Relaxed surfaces of Sb2Se2Te (Pnma)

Miller indices refer to the conventional cell with roughly a = 12.1 Å, b = 4.1 Å, c = 12.1 Å. A slab's termination, or an adsorbate's site, needn't be the most stable one. Unless it was free, the lattice is the bulk crystal's, which may come from another functional.

A (100) slab (8 Sb, 8 Se and 4 Te atoms), relaxed in r2SCAN+rVV10:
20
Lattice="4.0802 0 0 0 11.7429 0 0 0 25.5599" pbc="T T F"
Se 3.06 8.227 7.128
Sb 1.02 6.548 7.929
Se 1.02 11.203 8.044
Te 3.06 4.166 8.942
Sb 3.06 9.983 9.278
Sb 1.02 1.926 10.16
Te 1.02 7.455 10.567
Se 3.06 0.495 11.29
Sb 3.06 5.257 11.532
Se 1.02 3.452 12.329
Se 3.06 9.324 13.23
Sb 1.02 11.129 14.028
Se 1.02 6.367 14.27
Te 3.06 1.584 14.993
Sb 3.06 7.797 15.4
Sb 1.02 4.112 16.282
Te 1.02 10.038 16.618
Se 3.06 5.332 17.516
Sb 3.06 0.677 17.631
Se 1.02 2.356 18.432

A (301) slab (24 Sb, 24 Se and 12 Te atoms), relaxed in r2SCAN+rVV10:
60
Lattice="4.0802 0 0 0 37.2963 0 0 0 28.4458" pbc="T T F"
Se 3.06 5.729 7.186
Se 1.02 2.413 7.424
Sb 1.02 7.173 8.492
Sb 3.06 3.548 8.683
Se 3.06 29.089 8.839
Sb 1.02 27.14 8.957
Te 3.06 24.734 9.098
Sb 1.02 21.931 9.498
Se 3.06 20.26 9.902
Te 3.06 9.05 10.121
Te 1.02 5.473 10.683
Se 1.02 31.538 10.837
Se 1.02 13.686 10.853
Se 3.06 16.861 10.93
Sb 3.06 29.83 11.399
Te 1.02 27.151 11.754
Sb 3.06 24.74 11.897
Se 1.02 22.75 11.969
Sb 1.02 10.867 12.082
Se 3.06 2.525 12.302
Sb 3.06 7.238 12.284
Sb 1.02 18.233 12.303
Sb 3.06 14.623 12.37
Sb 1.02 0.692 12.701
Te 3.06 35.425 12.962
Sb 1.02 32.871 13.5
Se 1.02 8.633 13.617
Se 3.06 11.71 13.636
Te 3.06 19.957 14.04
Se 1.02 5.076 14.236
Se 3.06 31.25 14.21
Te 1.02 16.368 14.406
Se 1.02 24.615 14.809
Se 3.06 27.693 14.828
Sb 3.06 3.455 14.946
Te 1.02 0.901 15.484
Sb 3.06 35.634 15.744
Sb 3.06 18.093 16.143
Sb 1.02 21.702 16.076
Se 1.02 33.801 16.144
Sb 1.02 29.088 16.162
Sb 3.06 25.458 16.364
Sb 1.02 11.586 16.549
Se 3.06 13.575 16.477
Te 3.06 9.175 16.691
Sb 1.02 6.496 17.047
Se 1.02 19.465 17.516
Se 3.06 4.787 17.609
Se 3.06 22.64 17.593
Te 3.06 30.853 17.763
Te 1.02 27.276 18.324
Se 1.02 16.066 18.544
Sb 3.06 14.395 18.948
Te 1.02 11.592 19.348
Sb 3.06 9.185 19.489
Se 1.02 7.237 19.607
Sb 1.02 32.778 19.762
Sb 3.06 29.153 19.954
Se 3.06 33.913 21.021
Se 1.02 30.597 21.26

A (201) slab (16 Sb, 16 Se and 8 Te atoms), relaxed in r2SCAN+rVV10:
40
Lattice="4.0802 0 0 0 26.4866 0 0 0 25.0757" pbc="T T F"
Te 3.06 23.371 7.541
Sb 1.02 8.923 8.098
Te 3.06 11.748 8.107
Se 3.06 7.203 8.254
Sb 1.02 14.156 8.387
Se 3.06 16.093 8.592
Se 1.02 0.727 8.726
Se 3.06 3.808 9.115
Sb 3.06 21.173 9.189
Sb 1.02 24.543 9.601
Sb 3.06 1.443 10.442
Sb 1.02 5.022 10.584
Se 1.02 9.356 10.658
Se 1.02 21.864 10.821
Sb 3.06 11.332 10.886
Se 1.02 18.239 10.871
Te 1.02 13.705 11.143
Sb 3.06 16.523 11.228
Se 3.06 25.042 11.395
Te 1.02 2.95 12.503
Te 3.06 6.551 12.573
Se 1.02 10.946 13.681
Sb 1.02 19.465 13.848
Te 3.06 22.282 13.932
Se 3.06 17.749 14.204
Sb 1.02 24.656 14.189
Se 3.06 14.124 14.255
Se 3.06 0.145 14.417
Sb 3.06 4.48 14.492
Sb 1.02 8.059 14.634
Sb 3.06 11.444 15.475
Sb 1.02 14.815 15.887
Se 1.02 5.693 15.96
Se 3.06 8.774 16.349
Se 1.02 19.895 16.484
Sb 3.06 21.832 16.688
Se 1.02 2.299 16.822
Sb 3.06 0.578 16.978
Te 1.02 24.24 16.969
Te 1.02 12.616 17.535

A (101) slab (16 Sb, 16 Se and 8 Te atoms), relaxed in r2SCAN+rVV10:
40
Lattice="4.0802 0 0 0 16.9663 0 0 0 32.5977" pbc="T T F"
Se 1.02 13.064 7.549
Se 3.06 16.175 8.726
Se 3.06 2.793 9.084
Sb 3.06 13.563 9.171
Sb 1.02 4.472 9.46
Te 3.06 7.174 10.271
Sb 1.02 0.036 10.484
Sb 1.02 9.404 11.162
Te 1.02 14.498 11.747
Se 1.02 4.16 12.043
Se 3.06 11.189 11.967
Te 3.06 0.928 12.803
Sb 3.06 5.999 12.82
Te 1.02 8.208 13.695
Sb 3.06 15.305 13.916
Sb 3.06 10.758 14.617
Se 1.02 12.508 14.816
Sb 1.02 1.655 15.341
Se 1.02 4.819 15.475
Se 1.02 16.001 15.778
Se 3.06 7.671 16.819
Se 3.06 1.886 17.123
Sb 3.06 5.05 17.257
Se 3.06 11.164 17.781
Sb 1.02 12.913 17.981
Sb 1.02 8.367 18.681
Te 3.06 15.464 18.903
Sb 1.02 0.706 19.777
Te 1.02 5.777 19.795
Se 3.06 2.546 20.555
Se 1.02 12.483 20.631
Te 3.06 9.174 20.851
Sb 3.06 14.267 21.436
Sb 3.06 6.669 22.114
Te 1.02 16.497 22.327
Sb 3.06 2.233 23.138
Sb 1.02 10.108 23.427
Se 1.02 3.912 23.514
Se 1.02 7.497 23.872
Se 3.06 10.607 25.048
